Relaxed structures: amorphous Ge22Sb22Te32Se24

A learned potential made each cell by melting and quenching, and DFT then relaxed it at 0 K.

A cell of the glass, with its volume free (22 Ge, 22 Sb, 24 Se and 32 Te atoms), relaxed in r2SCAN+rVV10:
100
Lattice="14.7593 0 0 0 14.7593 0 0 0 14.7593" pbc="T T T"
Se 8.685 2.498 0.072
Te 7.09 6.283 0.072
Sb 1.76 9.942 0.063
Se 9.31 13.357 0.157
Sb 6.121 0.361 0.251
Se 0.37 5.682 0.509
Ge 0.375 2.461 0.608
Te 5.963 10.62 0.598
Ge 0.529 12.695 0.823
Sb 11.56 14.07 1.219
Se 3.795 14.412 1.223
Ge 4.788 5.953 1.481
Te 11.31 6.408 1.482
Sb 8.418 4.431 1.792
Se 14.746 9.325 1.825
Se 14.68 0.127 1.885
Te 5.81 3.57 2.86
Sb 13.919 6.413 2.862
Te 11.991 11.868 2.966
Se 3.379 10.456 3.131
Te 9.715 0.724 3.295
Ge 0.944 11.137 3.287
Sb 8.164 11.923 3.296
Se 2.312 2.701 3.393
Se 5.746 7.501 3.618
Sb 1.879 0.153 3.694
Te 13.125 3.763 3.716
Te 2.086 6.265 4.014
Te 5.885 13.401 4.207
Ge 3.594 8.388 4.257
Sb 10.256 13.177 4.83
Sb 6.966 1.135 4.943
Ge 0.48 3.006 4.976
Ge 5.555 5.271 5.046
Te 9.597 8.418 5.043
Te 8.205 4.664 5.411
Se 0.276 9.872 5.367
Sb 7.322 10.154 5.42
Se 0.148 0.711 5.592
Te 12.788 6.742 5.823
Te 4.328 1.899 6.167
Ge 0.809 6.871 6.403
Te 11.339 1.296 6.475
Sb 11.94 9.411 6.481
Se 3.792 8.748 6.642
Se 2.89 12.472 6.658
Ge 8.815 6.659 6.916
Ge 2.018 10.304 6.869
Te 1.054 4.266 7.112
Se 7.765 0.369 7.486
Se 13.948 12.924 7.542
Se 6.739 7.495 7.73
Te 8.433 11.451 7.659
Ge 9.374 2.419 7.931
Ge 5.214 12.535 7.917
Ge 12.6 0.049 8.343
Ge 5.691 1.365 8.288
Sb 1.503 14.346 8.453
Te 12.035 4.478 8.633
Ge 10.401 6.44 8.823
Se 0.68 9.76 8.822
Sb 4.236 4.822 8.916
Te 11.308 8.859 9.182
Te 14.364 1.664 9.398
Se 6.4 3.376 9.352
Sb 7.431 9.437 9.395
Te 4.778 10.449 9.629
Se 0.979 6.537 9.693
Ge 13.807 11.646 9.757
Te 4.507 14.435 9.877
Te 11.078 13.674 10.116
Ge 10.012 1.386 10.163
Se 2.837 3.172 10.361
Se 8.786 6.165 10.539
Sb 2.138 8.637 10.818
Se 0.859 13.036 10.777
Sb 11.812 3.119 11.188
Te 5.105 6.31 11.175
Sb 1.016 4.696 11.508
Se 8.145 0.862 11.588
Te 7.477 11.938 11.791
Ge 13.909 14.738 11.784
Te 12.643 6.495 12.255
Sb 10.145 5.102 12.454
Sb 7.499 3.198 12.557
Te 0.06 9.271 12.648
Se 3.638 12.491 12.689
Sb 4.929 1.9 12.795
Ge 3.157 5.709 12.824
Te 1.311 1.216 13.012
Sb 10.19 11.926 12.96
Sb 7.273 9.308 13.212
Ge 5.786 12.706 13.779
Te 13.2 12.606 13.867
Te 9.965 9.281 13.951
Te 3.767 7.937 14.134
Ge 2.306 13.817 14.194
Te 12.527 2.674 14.506
Ge 12.921 5.29 14.547
Te 3.669 3.766 14.552

A cell of the glass, with its volume free (22 Ge, 22 Sb, 24 Se and 32 Te atoms), relaxed in r2SCAN+rVV10:
100
Lattice="14.7387 0 0 0 14.7387 0 0 0 14.7387" pbc="T T T"
Ge 12.394 12.107 0.079
Te 5.817 11.999 0.335
Sb 5.444 1.291 0.447
Se 14.43 13.454 0.512
Se 13.732 3.875 0.921
Te 12.369 8.461 1.423
Ge 3.758 4.888 1.506
Se 2.267 10.525 1.484
Se 2.622 2.832 1.756
Ge 12.619 1.933 2.031
Te 8.633 10.732 1.966
Te 1.967 6.721 2.085
Ge 1.042 12.446 2.235
Sb 8.977 1.686 2.423
Sb 11.474 10.963 2.401
Te 5.478 8.63 2.574
Te 10.802 14.151 2.737
Sb 0.609 4.265 2.903
Se 5.597 4.942 3.029
Ge 4.207 11.193 3.056
Te 8.986 6.53 3.265
Te 2.821 13.868 3.462
Ge 11.346 7.532 3.634
Se 14.42 1.119 3.653
Te 10.914 3.199 3.829
Sb 7.832 8.985 4.164
Te 14.16 11.774 4.191
Ge 8.725 12.785 4.197
Te 7.256 0.444 4.317
Sb 4.318 6.752 4.497
Te 12.892 5.653 4.632
Ge 12.864 14.277 4.769
Se 2.768 9.99 4.936
Sb 4.581 2.577 5.164
Te 0.074 7.562 5.24
Te 6.068 11.957 5.495
Te 11.092 9.332 5.574
Ge 1.801 12.238 5.628
Te 2.507 4.385 5.763
Sb 14.624 2.879 6.043
Se 6.42 6.678 6.142
Sb 9.777 0.859 6.327
Ge 4.572 10.005 6.645
Sb 1.045 0.291 6.723
Se 8.473 3.889 6.918
Te 9.998 12.786 6.898
Te 3.806 0.544 7.042
Ge 13.226 8.643 6.998
Te 12.399 1.337 7.531
Sb 5.883 3.968 7.5
Se 14.502 10.596 7.592
Sb 10.6 5.937 7.956
Sb 7.435 12.184 8.024
Te 2.369 7.286 8.158
Ge 5.765 8.089 8.166
Se 14.451 4.428 8.339
Te 8.202 9.504 8.298
Te 3.397 11.626 8.43
Ge 8.671 2.009 8.511
Ge 12.168 3.751 8.639
Ge 1.682 9.702 8.889
Se 6.389 1.7 8.998
Se 12.53 7.531 8.977
Te 1.238 0.276 9.558
Te 3.307 3.681 9.698
Se 12.362 12.646 10.113
Te 6.81 6.169 10.242
Ge 9.321 5.441 10.322
Ge 9.531 2.97 10.66
Sb 0.713 3.135 10.672
Se 8.861 14.168 10.674
Sb 3.124 6.335 10.785
Se 11.934 3.017 10.927
Sb 0.119 9.628 11.043
Te 5.444 10.121 11.198
Sb 7.973 8.778 11.5
Sb 13.998 14.093 11.467
Te 4.621 14.374 11.541
Ge 10.547 12.87 11.692
Se 0.789 5.682 11.759
Te 1.332 12.107 11.776
Te 10.665 6.809 12.162
Ge 7.161 13.054 12.303
Sb 4.616 2.384 12.532
Se 1.701 8.745 12.885
Se 2.037 2.102 13.02
Ge 8.717 2.386 13.01
Te 9.337 11.002 13.001
Se 12.891 10.307 13.357
Se 11.383 13.997 13.665
Se 4.127 5.205 13.91
Sb 5.072 9.402 13.902
Se 7.691 0.375 14.004
Te 7.507 4.449 14.025
Ge 1.622 4.461 14.003
Se 7.387 8.251 14.079
Ge 0.61 10.683 14.076
Te 11.038 2.685 14.197
Sb 3.813 13.822 14.243
Sb 10.114 5.396 14.577

A cell of the glass, with its volume free (22 Ge, 22 Sb, 24 Se and 32 Te atoms), relaxed in r2SCAN+rVV10:
100
Lattice="14.8045 0 0 0 14.8045 0 0 0 14.8045" pbc="T T T"
Se 3.932 14.336 0.014
Te 12.605 11.027 0.509
Sb 12.937 8.054 0.749
Se 9.386 2.248 0.924
Se 8.851 6.062 0.971
Te 14.609 0.172 1.071
Se 12.384 5.223 1.264
Ge 5.376 8.673 1.329
Se 5.096 6.173 1.41
Te 0.91 8.073 1.392
Te 7.07 12.656 1.463
Sb 0.936 10.885 1.791
Sb 6.718 2.526 2.18
Ge 7.089 5.174 2.255
Te 3.762 11.029 2.522
Ge 10.45 5.773 2.848
Se 7.336 9.165 2.772
Sb 11.341 0.405 2.93
Se 0.728 3.27 2.984
Te 11.215 8.529 2.99
Sb 12.971 3.455 3.137
Te 10.561 12.533 3.294
Te 4.212 3.087 3.636
Sb 0.995 5.755 4.139
Sb 2.924 13.344 4.054
Te 9.453 2.003 4.38
Se 7.475 5.721 4.594
Ge 6.67 8.035 4.72
Te 4.035 7.863 4.769
Te 13.36 0.305 4.902
Se 0.526 8.603 4.912
Te 5.494 13.948 5.132
Te 13.308 5.133 5.417
Sb 12.796 8.259 5.591
Ge 4.401 1.488 5.706
Te 1.797 1.159 5.83
Se 12.955 11.029 5.931
Ge 10.817 12.256 5.896
Se 2.197 11.768 6.016
Sb 4.727 5.368 6.159
Te 8.35 11.697 6.397
Ge 10.001 1.363 6.821
Ge 11.695 14.435 6.757
Te 1.894 5.278 6.876
Te 9.901 7.915 7.097
Ge 1.721 8.079 7.077
Sb 7.288 9.017 7.206
Ge 4.347 11.599 7.271
Te 11.024 3.467 7.867
Ge 8.573 5.093 7.883
Te 4.657 2.716 8.029
Sb 1.466 14.111 7.983
Te 7.907 0.449 8.068
Sb 14.079 2.128 8.381
Te 5.919 6.57 8.513
Te 13.975 7.95 8.486
Ge 7.242 2.914 8.646
Sb 13.767 10.809 8.597
Se 4.016 13.791 8.659
Se 12.863 14.55 8.823
Te 2.816 10.221 9.314
Ge 10.426 9.075 9.43
Se 11.362 11.27 9.396
Se 1.307 1.226 9.782
Se 13.579 3.889 10.231
Te 2.929 5.242 10.323
Te 8.097 9.769 10.327
Te 9.428 5.494 10.474
Sb 11.704 7.212 10.922
Sb 3.019 12.619 10.87
Ge 7.112 2.31 11.06
Ge 4.812 9.47 11.294
Se 5.32 0.802 11.421
Ge 1.028 7.857 11.352
Ge 0.772 4.259 11.512
Se 14.035 9.692 11.546
Te 9.41 1.149 11.678
Se 5.29 11.899 11.773
Sb 7.842 7.525 12.053
Se 13.593 13.349 12.133
Sb 4.268 6.087 12.645
Se 8.816 12.322 12.717
Te 1.753 2.302 13.01
Te 7.106 4.171 12.991
Se 12.588 1.933 13.072
Te 14.598 6.081 13.071
Te 10.357 8.158 13.245
Te 2.95 8.61 13.212
Ge 14.134 11.347 13.252
Sb 10.085 3.294 13.53
Ge 5.774 0.569 13.764
Se 6.598 9.353 13.917
Se 1.534 11.637 14.156
Sb 8.375 14.449 14.24
Sb 12.415 14.392 14.216
Ge 5.491 2.86 14.617
Sb 3.134 4.273 14.657
Ge 14.407 2.689 14.789
Sb 8.671 10.767 14.763
Ge 4.794 11.988 14.791

A cell of the glass, with its volume free (22 Ge, 22 Sb, 24 Se and 32 Te atoms), relaxed in r2SCAN+rVV10:
100
Lattice="14.7543 0 0 0 14.7543 0 0 0 14.7543" pbc="T T T"
Ge 5.613 1.513 0.131
Ge 8.395 0.988 0.519
Se 13.072 5.402 0.643
Sb 0.997 12.286 0.592
Se 4.825 13.537 0.597
Sb 4.185 5.111 0.762
Te 2.996 2.172 0.883
Se 5.652 7.417 1.284
Se 9.781 7.516 1.43
Te 14.203 9.954 1.451
Te 12.621 14.072 1.636
Sb 8.596 4.638 1.848
Se 1.923 7.085 1.753
Sb 12.551 3.259 1.931
Ge 3.6 8.871 2.132
Ge 9.988 14.421 2.052
Se 8.957 12.246 2.225
Ge 11.982 6.755 2.472
Sb 6.683 13.523 2.654
Ge 12.122 11.464 2.751
Se 4.532 4.414 3.244
Te 0.499 3.441 3.35
Te 7.722 2.402 3.45
Se 10.954 4.644 3.535
Se 5.745 11.281 3.522
Sb 8.8 8.57 3.645
Se 1.977 11.604 3.85
Sb 2.428 5.837 4.082
Te 3.926 0.318 4.159
Ge 0.442 13.617 4.226
Ge 9.528 0.693 4.33
Ge 4.046 12.507 4.613
Te 11.433 8.923 4.721
Se 8.277 6.304 4.842
Te 4.431 8.013 4.822
Se 13.335 12.113 4.802
Se 0.417 7.957 5.494
Te 11.706 1.283 5.682
Te 7.739 14.098 5.805
Sb 5.79 1.457 5.988
Sb 14.741 3.179 6.08
Sb 2.361 9.58 6.185
Te 12.814 5.391 6.479
Te 7.716 10.005 6.572
Te 2.565 4.13 6.819
Se 4.579 11.943 6.892
Sb 7.113 7.26 6.983
Te 1.054 14.232 6.979
Te 10.841 12.434 7.238
Sb 10.422 9.576 7.325
Se 8.551 2.864 7.493
Ge 14.592 7.004 7.621
Sb 14.696 11.322 7.668
Ge 10.91 2.457 7.964
Ge 3.37 13.661 8.018
Se 4.819 0.75 8.332
Te 9.338 6.62 8.811
Te 2.969 8.497 8.822
Ge 13.02 13.251 8.777
Te 13.334 8.978 8.937
Ge 12.165 4.468 9.017
Ge 8.011 4.43 9.23
Te 5.486 4.882 9.244
Sb 1.59 5.619 9.302
Te 14.606 3.157 9.546
Se 11.002 0.82 9.778
Sb 9.635 12.667 9.92
Sb 1.137 10.303 10.082
Te 8.531 10.048 10.203
Ge 5.949 7.464 10.406
Sb 8.47 1.118 10.514
Te 2.933 12.839 10.463
Se 12.014 12.083 10.806
Ge 12.481 6.46 10.993
Sb 2.782 1.68 11.182
Ge 5.561 13.021 11.336
Se 8.632 3.564 11.366
Te 0.305 7.008 11.81
Te 3.233 4.32 12.005
Te 5.377 0.934 12.123
Se 11.959 4.236 12.06
Ge 14.228 3.662 12.2
Se 4.122 7.925 12.192
Te 7.626 6.765 12.534
Sb 9.123 9.338 12.871
Te 8.756 14.288 12.878
Se 14.53 12.543 13.022
Te 11.392 7.584 13.253
Sb 13.191 9.847 13.45
Sb 12.191 13.76 13.381
Ge 1.058 5.052 13.554
Ge 4.839 11.948 13.572
Sb 1.928 0.491 13.707
Te 14.064 1.575 13.805
Ge 5.836 8.196 13.785
Te 2.648 10.45 13.949
Se 6.582 10.424 14.338
Te 10.93 11.304 14.264
Te 10.022 3.037 14.693
Se 6.446 4.022 14.703

A cell of the glass, with its volume free (22 Ge, 22 Sb, 24 Se and 32 Te atoms), relaxed in r2SCAN+rVV10:
100
Lattice="14.7637 0 0 0 14.7637 0 0 0 14.7637" pbc="T T T"
Te 5.019 6.696 0.051
Ge 9.184 1.078 0.271
Se 10.733 3.15 0.372
Te 12.24 6.125 0.36
Te 0.345 9.247 0.762
Ge 9.569 10.832 0.774
Ge 12.567 1.529 0.89
Te 7.875 8.918 1.054
Se 11.726 10.278 1.525
Se 7.369 2.005 1.724
Te 1.314 5.917 1.778
Sb 0.557 3.231 2.117
Se 8.847 12.708 2.147
Te 14.663 13.633 2.065
Sb 3.317 2.217 2.345
Sb 11.624 13.098 2.369
Te 3.916 12.915 2.471
Sb 10.294 7.059 2.595
Ge 13.787 7.338 2.599
Te 3.575 8.83 2.554
Te 7.837 5.514 2.702
Sb 1.604 11.498 3.203
Te 11.299 1.129 3.345
Se 4.565 4.26 3.316
Sb 5.898 10.091 3.39
Ge 8.672 1.822 3.709
Sb 3.062 6.374 4.141
Ge 6.979 7.638 4.095
Te 12.098 5.401 4.189
Te 14.225 9.283 4.634
Ge 8.881 11.917 4.72
Te 7.599 14.419 4.971
Te 2.309 1.324 5.13
Te 9.269 8.527 5.1
Se 11.237 12.462 5.428
Ge 8.875 3.712 5.549
Sb 3.829 13.573 5.484
Se 1.594 12.307 5.669
Te 5.708 6.374 6.059
Te 5.69 10.742 6.191
Te 0.992 4.79 6.341
Se 2.469 8.671 6.324
Ge 11.605 6.501 6.543
Sb 3.586 3.443 6.656
Ge 12.901 8.677 6.729
Se 10.495 2.134 6.766
Se 6.902 2.928 6.939
Ge 9.128 6.411 6.898
Ge 11.604 10.85 7.187
Sb 8.413 0.889 7.498
Sb 4.693 8.541 7.645
Ge 1.334 7.077 7.685
Te 13.957 14.468 7.847
Se 12.753 4.953 8.01
Se 3.516 13.641 8.276
Te 9.312 10.732 8.434
Sb 6.01 13.26 8.458
Se 14.331 8.336 8.637
Ge 9.4 8.137 8.753
Ge 12.427 12.503 8.884
Te 3.358 2.593 9.355
Se 9.25 4.557 9.466
Sb 12.161 1.231 9.576
Se 2.701 6.52 9.555
Se 10.562 13.874 9.568
Ge 11.447 5.48 9.918
Ge 0.871 0.114 10.027
Se 7.283 7.971 9.967
Te 2.464 10.492 10.03
Sb 1.312 4.353 10.177
Se 6.347 11.331 10.203
Se 6.251 0.407 10.29
Se 11.222 7.83 10.311
Ge 0.804 12.466 10.804
Ge 7.875 5.871 10.941
Te 13.28 11.208 11.017
Se 5.862 4.673 11.259
Ge 4.324 11.777 11.419
Se 13.728 0.618 11.549
Se 12.532 4.228 11.606
Ge 7.882 13.764 11.815
Sb 4.221 14.487 11.903
Se 14.603 7.148 12.175
Te 8.609 1.674 12.438
Sb 4.172 7.981 12.456
Ge 10.333 3.834 12.748
Sb 1.493 9.122 12.704
Sb 7.542 9.016 12.989
Te 9.551 11.123 12.952
Sb 1.945 4.783 13.068
Te 9.041 6.442 13.183
Te 1.561 13.158 13.264
Te 4.6 10.514 13.718
Sb 6.328 4.354 13.807
Sb 12.918 8.483 13.799
Te 3.904 2.763 13.864
Te 6.092 13.814 13.894
Te 0.122 2.823 14.118
Te 11.613 14.009 14.316
Sb 13.971 12.181 14.453

A cell of the glass, with its volume free (22 Ge, 22 Sb, 24 Se and 32 Te atoms), relaxed in r2SCAN+rVV10:
100
Lattice="14.6909 0 0 0 14.6909 0 0 0 14.6909" pbc="T T T"
Te 1.971 9.216 0.077
Te 8.786 7.469 0.162
Ge 7.912 13.426 0.725
Se 4.876 7.647 0.774
Se 12.089 14.409 1.032
Se 4.73 3.548 1.144
Sb 1.049 11.605 1.22
Sb 1.112 1.295 1.434
Se 1.231 5.466 1.506
Sb 13.174 10.256 1.504
Te 9.08 11.309 1.599
Sb 6.843 6.637 2.089
Se 3.227 14.56 2.15
Se 7.398 0.591 2.163
Ge 13.469 5.43 2.221
Ge 9.767 1.719 2.266
Sb 2.584 3.522 2.593
Te 12.832 2.876 2.718
Sb 11.634 12.438 2.762
Te 10.756 8.16 3.089
Se 7.059 8.883 3.389
Te 8.315 3.714 3.821
Ge 4.206 11.167 3.786
Te 14.611 9.869 4.146
Se 6.532 12.225 4.347
Ge 1.26 7.417 4.362
Te 14.021 13.654 4.368
Sb 10.635 5.482 4.474
Sb 2.617 0.267 4.646
Te 10.472 0.359 4.613
Se 13.7 6.191 4.611
Ge 7.241 14.63 4.768
Ge 12.932 1.464 5.13
Se 4.335 5.348 5.126
Sb 12.187 8.881 5.433
Se 2.783 12.495 5.42
Te 5.054 1.421 5.498
Ge 6.249 8.51 5.574
Se 4.076 9.49 5.689
Te 10.821 11.36 5.861
Se 1.067 3.305 5.982
Sb 8.936 2.219 6.234
Se 9.64 7.039 6.331
Ge 12.962 12.644 6.627
Ge 5.81 6.361 6.727
Ge 6.468 11.865 6.746
Ge 2.716 4.799 6.79
Ge 14.161 5.016 6.81
Te 11.462 3.558 6.959
Se 7.734 9.81 6.961
Te 1.376 7.056 7.173
Se 7.806 13.68 7.543
Te 7.17 4.436 7.779
Te 14.642 11.02 7.759
Se 12.376 14.576 7.929
Sb 4.098 12.339 7.961
Sb 5.421 0.151 8.354
Sb 10.077 5.642 8.557
Se 3.408 3.663 8.724
Sb 12.496 7.372 8.655
Te 4.553 7.391 8.842
Te 2.229 0.181 9.531
Ge 10.534 13.848 9.603
Te 9.058 1.646 9.802
Sb 6.492 9.587 9.925
Te 11.709 9.757 9.874
Ge 0.343 12.646 9.872
Ge 5.123 4.933 10
Se 5.658 12.843 10.342
Te 8.095 7.297 10.358
Te 14.625 4.134 10.549
Ge 13.863 6.673 10.82
Se 1.164 8.028 10.806
Se 2.193 11.169 10.757
Sb 11.937 2.974 11.21
Te 12.418 14.458 11.519
Sb 7.805 3.501 11.646
Sb 3.362 13.355 11.635
Te 8.432 11.056 11.783
Se 10.514 5.198 11.87
Sb 10.024 8.716 11.921
Ge 13.828 11.462 12.05
Te 5.605 1.718 12.17
Te 4.816 9.166 12.248
Te 3.329 5.525 12.374
Ge 0.315 9.26 12.726
Ge 5.699 6.776 13.296
Te 1.875 1.868 13.445
Te 13.275 7.192 13.362
Se 9.008 14.258 13.433
Sb 0.375 4.554 13.526
Ge 4.083 3.298 13.555
Se 11.836 11.163 13.657
Te 0.512 13.15 13.654
Ge 11.256 13.528 13.694
Te 12.697 2.804 13.988
Sb 6.867 10.192 14.111
Te 8.337 3.24 14.398
Sb 10.518 5.037 14.524
Te 5.549 12.63 14.638
